Relaxed structures: Fm-3m Ag(110) on I-42d ZnSnAs2(100)

6 cells of Ag(110) on 1 of ZnSnAs2(100), with [1-10] along [010]; the film is strained by +1.3% and −4.4% in the plane and +2.4% along its normal. The learned potential PET-MAD placed the film on the substrate, for up to three pairs of terminations. DFT then relaxed up to 6 Å on each side of the interface, with the rest of the substrate held and the rest of the film rigid, and the same atoms of each slab alone.

The interface (Ag48As32Sn16Zn16), relaxed in r2SCAN+rVV10:
112
Lattice="5.8506 0 0 0 11.709 0 0 0 50.4" pbc="T T F"
Sn 5.369 6.289 7.631
Zn 5.843 0.044 9.289
As 1.626 1.674 9.41
As 4.205 10.082 9.432
As 4.992 4.964 9.828
As 0.973 6.69 9.808
Sn 2.871 0.051 11.04
Zn 0.171 2.835 11.01
Zn 3.015 5.795 11.102
Sn 5.757 8.783 11.121
As 1.502 4.369 12.418
As 4.541 1.495 12.51
As 4.187 7.327 12.609
As 1.461 10.225 12.679
Zn 0 0 14.011
Sn 2.925 2.927 14.011
Sn 0 5.854 14.011
Zn 2.925 8.782 14.011
As 4.388 10.245 15.336
As 1.325 1.464 15.473
As 1.6 7.318 15.473
As 4.388 4.391 15.611
Sn 2.925 0 16.936
Zn 0 2.927 16.936
Zn 2.925 5.854 16.936
Sn 0 8.782 16.936
As 1.463 4.391 18.261
As 4.526 1.464 18.399
As 4.25 7.318 18.399
As 1.463 10.245 18.536
Zn 0 0 19.861
Sn 2.925 2.927 19.861
Sn 0 5.854 19.861
Zn 2.925 8.782 19.861
As 4.388 10.245 21.186
As 1.325 1.464 21.324
As 1.6 7.318 21.324
As 4.388 4.391 21.461
Sn 2.925 0 22.787
Zn 0 2.927 22.787
Zn 2.925 5.854 22.787
Sn 0 8.782 22.787
As 1.463 4.391 24.112
As 4.526 1.464 24.249
As 4.25 7.318 24.249
As 1.463 10.245 24.387
Zn 0 0 25.712
Sn 2.925 2.927 25.712
Sn 0 5.854 25.712
Zn 2.925 8.782 25.712
As 4.381 10.221 26.996
As 1.329 1.466 27.172
As 1.622 7.327 27.172
As 4.353 4.421 27.332
Zn 0.04 2.987 28.606
Sn 5.802 8.743 28.619
Sn 2.959 11.693 28.616
Zn 2.881 5.874 28.73
As 4.707 1.327 30.018
As 1.246 4.577 30
As 4.595 7.049 30.27
Zn 2.878 8.641 30.31
As 1.27 10.392 30.281
Sn 2.858 2.845 31.123
Ag 1.442 0.746 32.406
Ag 4.457 4.858 32.398
Ag 4.426 0.692 32.529
Ag 4.436 8.626 32.515
Ag 1.446 4.963 32.55
Ag 1.461 8.672 32.569
Ag 0.025 2.809 33.869
Ag 2.952 2.817 33.908
Ag 2.959 6.747 34.012
Ag 0.013 6.75 34.032
Ag 0.015 10.579 34.007
Ag 2.952 10.575 33.996
Ag 1.487 0.872 35.39
Ag 4.417 0.879 35.411
Ag 1.483 4.742 35.423
Ag 4.417 4.742 35.401
Ag 1.487 8.675 35.491
Ag 4.412 8.665 35.485
Ag 0.027 2.807 36.892
Ag 2.95 2.807 36.882
Ag 0.026 6.694 36.936
Ag 2.95 6.69 36.93
Ag 0.023 10.641 36.931
Ag 2.953 10.642 36.929
Ag 1.488 0.858 38.389
Ag 4.413 0.858 38.389
Ag 1.488 4.761 38.389
Ag 4.413 4.761 38.389
Ag 1.488 8.664 38.389
Ag 4.413 8.664 38.389
Ag 0.029 2.809 39.856
Ag 2.954 2.809 39.856
Ag 0.029 6.712 39.856
Ag 2.954 6.712 39.856
Ag 0.029 10.615 39.856
Ag 2.954 10.615 39.856
Ag 1.489 0.858 41.37
Ag 4.415 0.858 41.37
Ag 1.489 4.761 41.37
Ag 4.415 4.761 41.37
Ag 1.489 8.664 41.37
Ag 4.415 8.664 41.37
Ag 0.024 2.809 42.758
Ag 2.95 2.809 42.758
Ag 0.024 6.712 42.758
Ag 2.95 6.712 42.758
Ag 0.024 10.615 42.758
Ag 2.95 10.615 42.758

The strained slab of Fm-3m Ag(110) alone (Ag48), relaxed in r2SCAN+rVV10:
48
Lattice="5.8506 0 0 0 11.709 0 0 0 24" pbc="T T F"
Ag 1.491 0.856 6.89
Ag 4.418 0.859 6.889
Ag 1.493 4.767 6.887
Ag 4.416 4.765 6.888
Ag 1.492 8.659 6.889
Ag 4.419 8.659 6.886
Ag 0.032 2.812 8.276
Ag 2.955 2.811 8.276
Ag 0.031 6.711 8.282
Ag 2.958 6.714 8.284
Ag 0.03 10.611 8.277
Ag 2.958 10.613 8.277
Ag 1.496 0.858 9.794
Ag 4.421 0.858 9.792
Ag 1.494 4.758 9.796
Ag 4.417 4.759 9.798
Ag 1.492 8.665 9.799
Ag 4.415 8.662 9.796
Ag 0.03 2.807 11.26
Ag 2.956 2.805 11.259
Ag 0.028 6.71 11.261
Ag 2.953 6.71 11.261
Ag 0.03 10.614 11.26
Ag 2.955 10.615 11.259
Ag 1.491 0.856 12.745
Ag 4.416 0.856 12.745
Ag 1.491 4.759 12.745
Ag 4.416 4.759 12.745
Ag 1.491 8.662 12.745
Ag 4.416 8.662 12.745
Ag 0.031 2.807 14.211
Ag 2.957 2.807 14.211
Ag 0.031 6.71 14.211
Ag 2.957 6.71 14.211
Ag 0.031 10.612 14.211
Ag 2.957 10.612 14.211
Ag 1.492 0.856 15.726
Ag 4.417 0.856 15.726
Ag 1.492 4.758 15.726
Ag 4.417 4.758 15.726
Ag 1.492 8.662 15.726
Ag 4.417 8.662 15.726
Ag 0.027 2.807 17.113
Ag 2.952 2.807 17.113
Ag 0.027 6.71 17.113
Ag 2.952 6.71 17.113
Ag 0.027 10.613 17.113
Ag 2.952 10.613 17.113

The interface (Ag48As32Sn16Zn16), relaxed in r2SCAN+rVV10:
112
Lattice="5.8506 0 0 0 11.709 0 0 0 48" pbc="T T F"
As 1.032 0.709 6.632
As 5.17 10.6 6.658
Sn 0.461 8.628 8.193
Sn 3.039 11.505 8.177
Zn 0.359 2.326 8.326
Zn 2.297 6.576 8.603
As 1.407 4.38 9.358
As 4.326 7.476 9.585
As 4.421 1.465 9.664
As 1.544 10.243 9.931
Sn 5.789 5.855 11.048
Zn 5.836 0.019 11.095
Sn 2.889 2.984 11.089
Zn 2.964 8.775 11.161
As 4.388 10.245 12.422
As 1.325 1.464 12.56
As 1.6 7.318 12.56
As 4.388 4.391 12.698
Sn 2.925 0 14.023
Zn 0 2.927 14.023
Zn 2.925 5.854 14.023
Sn 0 8.782 14.023
As 1.463 4.391 15.348
As 4.526 1.464 15.485
As 4.25 7.318 15.485
As 1.463 10.245 15.623
Zn 0 0 16.948
Sn 2.925 2.927 16.948
Sn 0 5.854 16.948
Zn 2.925 8.782 16.948
As 4.388 10.245 18.273
As 1.325 1.464 18.411
As 1.6 7.318 18.411
As 4.388 4.391 18.548
Sn 2.925 0 19.873
Zn 0 2.927 19.873
Zn 2.925 5.854 19.873
Sn 0 8.782 19.873
As 1.463 4.391 21.198
As 4.526 1.464 21.336
As 4.25 7.318 21.336
As 1.463 10.245 21.474
Zn 0 0 22.799
Sn 2.925 2.927 22.799
Sn 0 5.854 22.799
Zn 2.925 8.782 22.799
As 4.388 10.245 24.124
As 1.325 1.464 24.261
As 1.6 7.318 24.261
As 4.388 4.391 24.399
Zn 2.938 5.858 25.667
Sn 0.058 8.843 25.726
Sn 2.89 11.691 25.74
Zn 5.772 2.843 25.763
As 1.482 4.356 26.913
As 4.239 7.37 27.085
As 4.409 1.393 27.336
As 1.319 10.4 27.44
Sn 0.058 5.899 28.436
Zn 3.11 9.02 28.42
Sn 2.498 2.715 28.68
Zn 5.01 11.314 29.011
As 4.611 4.003 29.868
As 1.566 7.627 29.882
Ag 0.235 1.862 30.787
Ag 0.15 9.705 30.842
Ag 3.213 9.961 30.843
Ag 3.073 5.813 31.082
Ag 3.054 1.762 31.18
Ag 0.151 5.846 31.352
Ag 1.571 11.593 32.48
Ag 4.645 11.654 32.461
Ag 1.616 3.792 32.614
Ag 4.542 3.797 32.595
Ag 1.631 7.89 32.582
Ag 4.508 7.877 32.581
Ag 3.084 1.825 34.034
Ag 0.152 1.857 34.026
Ag 3.068 5.828 34.024
Ag 3.084 9.799 34.018
Ag 0.143 5.824 34.117
Ag 0.148 9.749 34.067
Ag 1.616 3.837 35.515
Ag 4.521 3.835 35.503
Ag 1.621 7.786 35.509
Ag 4.519 7.782 35.518
Ag 1.607 11.671 35.543
Ag 4.538 11.661 35.539
Ag 0.144 1.907 37.01
Ag 3.07 1.907 37.01
Ag 0.144 5.81 37.01
Ag 3.07 5.81 37.01
Ag 0.144 9.713 37.01
Ag 3.07 9.713 37.01
Ag 1.61 3.857 38.476
Ag 4.535 3.857 38.476
Ag 1.61 7.76 38.476
Ag 4.535 7.76 38.476
Ag 1.61 11.663 38.476
Ag 4.535 11.663 38.476
Ag 0.145 1.906 39.991
Ag 3.071 1.906 39.991
Ag 0.145 5.809 39.991
Ag 3.071 5.809 39.991
Ag 0.145 9.712 39.991
Ag 3.071 9.712 39.991
Ag 1.606 3.858 41.379
Ag 4.531 3.858 41.379
Ag 1.606 7.761 41.379
Ag 4.531 7.761 41.379
Ag 1.606 11.664 41.379
Ag 4.531 11.664 41.379
